Relaxed surfaces of BeSnP2 (I-42d)

Miller indices refer to the conventional cell with roughly a = 5.4 Å, c = 10.9 Å. A slab's termination, or an adsorbate's site, needn't be the most stable one. Unless it was free, the lattice is the bulk crystal's, which may come from another functional.

A (110) slab with CO added as an adsorbate (Be4COP8Sn4), relaxed in r2SCAN with the first 8 atoms held:
18
Lattice="6.6468 0 0 -2.2474 6.2554 0 0 0 20.4084" pbc="T T F"
P 0.124 2.474 5.826
P 2.022 5.325 6.018
Sn 6.431 0.084 6.454
Be 2.007 3.263 6.522
P 3.273 2.135 7.808
Be 1.216 6.2 7.892
Sn -1.052 3.09 7.963
P -0.877 5.58 8.217
P 2.327 5.623 9.726
Be 4.392 6.248 9.84
Sn 2.379 3.115 9.98
P 0.018 2.153 10.093
Be 5.294 3.119 11.381
P -0.94 5.295 11.503
P 3.469 2.482 12.129
Sn 1.633 6.169 12.189
C -1.56 5.52 13.058
O -1.876 5.691 14.148

A (110) slab with CO added as an adsorbate (Be4COP8Sn4), relaxed in r2SCAN with the first 8 atoms held:
18
Lattice="6.6468 0 0 -2.2474 6.2554 0 0 0 20.4084" pbc="T T F"
P 0.124 2.474 5.826
P 2.022 5.325 6.018
Sn 6.431 0.084 6.454
Be 2.007 3.263 6.522
P 3.273 2.135 7.808
Be 1.216 6.2 7.892
Sn -1.052 3.09 7.963
P -0.877 5.58 8.217
P 2.436 5.582 9.705
Sn 2.275 3.084 9.939
Be -2.108 6.204 10.002
P -0.052 2.135 10.08
Sn 3.097 0.075 11.482
Be 5.469 3.152 11.638
P -1.323 5.334 11.888
P 3.406 2.466 12.099
C -0.45 2.75 13.179
O -0.077 2.577 14.231

A (110) slab with CO added as an adsorbate (Be4COP8Sn4), relaxed in r2SCAN with the first 8 atoms held:
18
Lattice="6.6468 0 0 -2.2474 6.2554 0 0 0 20.4084" pbc="T T F"
P 0.124 2.474 5.826
P 2.022 5.325 6.018
Sn 6.431 0.084 6.454
Be 2.007 3.263 6.522
P 3.273 2.135 7.808
Be 1.216 6.2 7.892
Sn -1.052 3.09 7.963
P -0.877 5.58 8.217
Be 6.637 0.01 9.811
P 2.319 5.591 9.769
P 0.058 2.176 10
Sn 2.455 3.071 10.018
Be 5.517 2.236 11.737
P -1.205 5.309 11.752
P 3.495 2.353 12.187
Sn 1.427 6.007 12.219
C 0.405 0.383 12.407
O -0.201 1.348 12.823

A (110) slab with CO added as an adsorbate (Be4COP8Sn4), relaxed in r2SCAN with the first 8 atoms held:
18
Lattice="6.6468 0 0 -2.2474 6.2554 0 0 0 20.4084" pbc="T T F"
P 0.124 2.474 5.826
P 2.022 5.325 6.018
Sn 6.431 0.084 6.454
Be 2.007 3.263 6.522
P 3.273 2.135 7.808
Be 1.216 6.2 7.892
Sn -1.052 3.09 7.963
P -0.877 5.58 8.217
P 2.424 5.59 9.672
Sn 2.274 3.099 9.938
Be -2.124 6.189 10.017
P -0.043 2.133 10.104
Be 5.344 3.268 11.388
Sn 3.152 0.066 11.511
P -1.307 5.325 11.882
P 3.456 2.494 12.079
C 2.192 5.486 13.533
O 2.449 5.308 14.614

A (110) slab with CO added as an adsorbate (Be4COP8Sn4), relaxed in r2SCAN with the first 8 atoms held:
18
Lattice="6.6468 0 0 -2.2474 6.2554 0 0 0 20.4084" pbc="T T F"
P 0.124 2.474 5.826
P 2.022 5.325 6.018
Sn 6.431 0.084 6.454
Be 2.007 3.263 6.522
P 3.273 2.135 7.808
Be 1.216 6.2 7.892
Sn -1.052 3.09 7.963
P -0.877 5.58 8.217
P 2.251 5.726 9.775
Sn 2.378 3.239 9.897
Be 4.408 6.163 9.881
P 0.13 2.061 9.963
Be 5.753 2.331 11.729
P -1.425 5.763 11.861
P 3.674 2.831 12.056
C 5.062 4.059 12.293
Sn 1.291 5.915 12.283
O -0.549 3.402 12.802
